Relaxed surfaces of ZnNi5 (P-62m)

Miller indices refer to the conventional cell with roughly a = 4.3 Å, c = 4.1 Å. A slab's termination, or an adsorbate's site, needn't be the most stable one. Unless it was free, the lattice is the bulk crystal's, which may come from another functional.

A (0001) slab (15 Ni and 3 Zn atoms, net moment 8.6 μB), relaxed in r2SCAN with the first 6 atoms held:
18
Lattice="4.3018 0 0 -2.1509 3.7254 0 0 0 24.1336" pbc="T T F"
Zn 0 0 11.051
Ni 2.151 1.242 11.051
Ni 0 2.484 11.051
Ni 1.472 0 13.082
Ni -0.736 1.275 13.082
Ni 1.415 2.451 13.082
Zn 0 0 6.841
Ni 2.151 1.242 7.058
Ni 0 2.484 7.058
Ni 1.444 0 9.017
Ni -0.722 1.251 9.017
Ni 1.429 2.475 9.017
Zn 0 0 15.094
Ni 2.151 1.242 15.111
Ni 0 2.484 15.111
Ni 1.466 0 17.113
Ni -0.733 1.27 17.113
Ni 1.418 2.456 17.113

A (11-20) slab (25 Ni and 5 Zn atoms, net moment 14.6 μB), relaxed in r2SCAN with the first 12 atoms held:
30
Lattice="4.0614 0 0 0 7.4509 0 0 0 23.3194" pbc="T T F"
Zn 0 0 9.877
Ni 0 2.484 9.877
Ni 0 4.967 9.877
Ni 2.031 0 11.349
Ni 2.031 2.451 11.292
Ni 2.031 5 11.292
Ni 0 1.242 12.028
Zn 0 3.725 12.028
Ni 0 6.209 12.028
Ni 2.031 1.275 13.443
Ni 2.031 6.176 13.443
Ni 2.031 3.725 13.499
Ni 2.031 0 7.193
Ni 2.031 2.448 7.164
Ni 2.031 5.003 7.164
Zn 0 3.725 7.596
Ni 0 1.222 7.683
Ni 0 6.229 7.683
Ni 2.031 1.268 9.195
Ni 2.031 3.725 9.212
Ni 2.031 6.183 9.195
Zn 0 0 14.116
Ni 0 2.482 14.192
Ni 0 4.969 14.192
Ni 2.031 2.483 15.609
Ni 2.031 4.968 15.609
Ni 2.031 0 15.662
Ni 0 1.225 16.189
Ni 0 6.226 16.189
Zn 0 3.725 16.394

A (11-21) slab (30 Ni and 6 Zn atoms, net moment 17.3 μB), relaxed in r2SCAN with the first 12 atoms held:
36
Lattice="5.9161 0 0 1.2242 5.7881 0 0 0 23.8342" pbc="T T F"
Ni 2.788 0.662 10.792
Ni 1.224 2.591 10.792
Zn 5.576 4.52 10.792
Ni 5.211 1.069 11.092
Ni 3.647 2.956 11.142
Ni 2.124 4.877 11.092
Zn 1.224 0.992 12.692
Ni 5.576 2.922 12.692
Ni 4.012 4.851 12.692
Ni 3.688 1.349 12.992
Ni 2.083 3.329 12.992
Ni 6.435 5.217 13.043
Zn 7.123 5.774 6.911
Ni 4.361 1.964 7.071
Ni 2.824 3.86 7.071
Ni 2.425 0.365 7.331
Ni 0.858 2.297 7.331
Ni 5.186 4.204 7.375
Ni 4.361 0.324 8.855
Zn 2.78 2.253 8.919
Ni 1.219 4.199 8.855
Ni 0.851 0.69 9.238
Ni 5.25 2.616 9.197
Ni 3.646 4.595 9.197
Zn 4.004 3.245 14.55
Ni 5.573 1.309 14.634
Ni 2.434 5.182 14.634
Ni 2.092 1.696 14.924
Ni 6.472 3.634 14.915
Ni 4.895 5.58 14.915
Ni 4.024 1.675 16.473
Ni 2.472 3.59 16.473
Ni 2.115 0.11 16.723
Ni 0.545 2.046 16.723
Ni 4.838 3.922 16.727
Zn 6.781 5.497 16.667

A (10-10) slab (15 Ni and 3 Zn atoms, net moment 8.8 μB), relaxed in r2SCAN with the first 6 atoms held:
18
Lattice="4.0614 0 0 0 4.3018 0 0 0 23.9145" pbc="T T F"
Ni 2.031 0.679 10.715
Zn 0 2.151 10.715
Ni 0 0 11.957
Ni 2.031 2.887 11.99
Ni 2.031 0.736 13.166
Ni 0 2.151 13.199
Zn 0 0.015 6.972
Ni 2.031 2.88 7.141
Ni 2.031 0.745 8.228
Ni 0 2.131 8.196
Ni 0 0.013 9.469
Ni 2.031 2.877 9.458
Zn 0 0.003 14.42
Ni 2.031 2.825 14.461
Ni 2.031 0.773 15.744
Ni 0 2.145 15.771
Ni 2.031 2.928 16.801
Ni 0 4.27 16.827
